Relaxed point defects in SbTe3La2 (P-4m2)

Each is one defect in a periodic cell, named by the atoms that it adds and removes. Nearby atoms may have rearranged, and its site needn't be the most stable one. Unless it was free, the lattice is the bulk crystal's, which may come from another functional.

One Te vacancy (La16Sb8Te23), relaxed in r2SCAN+rVV10:
47
Lattice="-8.9251 -8.9251 0 0 8.9251 9.4678 -17.8502 17.8502 18.9355" pbc="T T T"
Sb -8.177 -8.178 0
Sb -5.212 -5.212 0
Te -2.232 -2.233 0
Te -4.459 2.23 5.863
Te -8.957 -2.259 5.958
Te -13.357 -2.206 5.958
La -6.694 -0.057 6.668
La -6.694 4.517 6.668
La -11.101 -0.002 6.911
La -2.288 4.462 6.911
Te -6.694 6.783 9.43
Te -15.62 2.23 9.468
Te -11.248 2.23 9.505
Sb -8.177 3.713 9.468
Sb -13.362 4.487 9.468
Te -11.157 6.693 9.468
Sb -8.952 8.898 9.468
Sb -4.437 8.898 9.468
La -8.927 6.636 12.024
La -13.387 6.749 12.024
La -8.904 11.155 12.06
La -4.485 11.155 12.06
Te -15.62 4.503 12.868
Te -6.694 8.882 12.868
Te -11.183 4.493 12.977
Te -11.131 8.892 12.977
Te -15.62 8.919 13.072
Te -8.93 11.155 15.331
Te -22.282 6.666 15.426
Te -17.882 6.719 15.426
Te -17.893 11.155 15.535
Te -13.346 11.155 15.535
La -15.62 8.945 16.343
La -15.62 13.365 16.343
La -20.138 8.923 16.379
La -11.101 13.387 16.379
Sb -23.062 9.672 18.935
Sb -17.877 13.412 18.935
Te -15.62 15.527 18.898
Te -19.991 11.155 18.973
La -22.312 15.561 21.492
La -17.852 15.674 21.492
La -17.907 20.08 21.735
La -13.332 20.08 21.735
Te -20.056 13.418 22.445
Te -20.108 17.818 22.445
Te -24.545 13.391 22.54
